Relaxed crystal structures

CoSeCl (C2/m), relaxed in r2SCAN+rVV10:
{"group": "C2/m", "cell": {"a": 12.548, "b": 3.341, "c": 6.001, "beta": 116.01}, "sites": [["Co", "4i", 0.2492, 0, 0.2485], ["Se", "4i", 0.3587, 0, 0.0228], ["Cl", "4i", 0.1355, 0, 0.4721]]}

HfTeSe (C2/m), relaxed in r2SCAN+rVV10:
{"group": "C2/m", "cell": {"a": 14.964, "b": 3.871, "c": 6.683, "beta": 118.71}, "sites": [["Hf", "4i", 0.2502, 0, 0.2412], ["Se", "4i", 0.3649, 0, 0.0361], ["Te", "4i", 0.1137, 0, 0.4338]]}

HfOSe (R-3m), relaxed in r2SCAN+rVV10:
{"group": "R-3m", "cell": {"a": 3.629, "c": 27.887}, "sites": [["Hf", "6c", 0, 0, 0.1152], ["O", "6c", 0, 0, 0.1927], ["Se", "6c", 0, 0, 0.3897]]}

TaNSe (R-3m), relaxed in r2SCAN+rVV10:
{"group": "R-3m", "cell": {"a": 3.47, "c": 28.505}, "sites": [["Ta", "6c", 0, 0, 0.1189], ["N", "6c", 0, 0, 0.1945], ["Se", "6c", 0, 0, 0.3906]]}

PaNSe (R-3m), relaxed in r2SCAN+rVV10:
{"group": "R-3m", "cell": {"a": 3.894, "c": 28.447}, "sites": [["Pa", "6c", 0, 0, 0.1152], ["N", "6c", 0, 0, 0.1955], ["Se", "6c", 0, 0, 0.3871]]}

ZrOSe (P4/nmm), relaxed in r2SCAN+rVV10:
{"group": "P4/nmm", "origin": 1, "cell": {"a": 3.525, "c": 8.21}, "sites": [["Zr", "2c", 0, 0.5, 0.1526], ["O", "2a", 0, 0, 0], ["Se", "2c", 0, 0.5, 0.6764]]}

TaNSe (P4/nmm), relaxed in r2SCAN+rVV10:
{"group": "P4/nmm", "origin": 1, "cell": {"a": 3.436, "c": 8.303}, "sites": [["Ta", "2c", 0, 0.5, 0.1377], ["N", "2a", 0, 0, 0], ["Se", "2c", 0, 0.5, 0.6802]]}

TiOSe (P4/nmm), relaxed in r2SCAN+rVV10:
{"group": "P4/nmm", "origin": 1, "cell": {"a": 3.329, "c": 8.189}, "sites": [["Ti", "2c", 0, 0.5, 0.1396], ["O", "2a", 0, 0, 0], ["Se", "2c", 0, 0.5, 0.6851]]}

TiOSe (R-3m), relaxed in r2SCAN:
{"group": "R-3m", "cell": {"a": 3.397, "c": 28.876}, "sites": [["Ti", "6c", 0, 0, 0.1198], ["O", "6c", 0, 0, 0.1925], ["Se", "6c", 0, 0, 0.395]]}

HfOSe (P4/nmm), relaxed in r2SCAN:
{"group": "P4/nmm", "origin": 1, "cell": {"a": 3.5, "c": 8.582}, "sites": [["Hf", "2c", 0, 0.5, 0.1453], ["O", "2a", 0, 0, 0], ["Se", "2c", 0, 0.5, 0.6901]]}

TiOSe (R-3m), relaxed in r2SCAN+rVV10:
{"group": "R-3m", "cell": {"a": 3.385, "c": 27.964}, "sites": [["Ti", "6c", 0, 0, 0.1182], ["O", "6c", 0, 0, 0.1933], ["Se", "6c", 0, 0, 0.3916]]}

TaNSe (Pmmn), relaxed in r2SCAN+rVV10:
{"group": "Pmmn", "origin": 2, "cell": {"a": 3.946, "b": 3.356, "c": 8.432}, "sites": [["Ta", "2b", 0.25, 0.75, 0.114], ["N", "2a", 0.25, 0.25, 0.9565], ["Se", "2a", 0.25, 0.25, 0.338]]}

TiOSe (Pmmn), relaxed in r2SCAN+rVV10:
{"group": "Pmmn", "origin": 2, "cell": {"a": 3.747, "b": 3.288, "c": 8.362}, "sites": [["Ti", "2b", 0.25, 0.75, 0.1199], ["O", "2a", 0.25, 0.25, 0.9542], ["Se", "2a", 0.25, 0.25, 0.3332]]}

TiOSe (P213), relaxed in r2SCAN+rVV10:
{"group": "P2_13", "cell": {"a": 5.535}, "sites": [["Ti", "4a", 0.0778, 0.0778, 0.0778], ["Se", "4a", 0.3385, 0.3385, 0.3385], ["O", "4a", 0.6491, 0.6491, 0.6491]]}
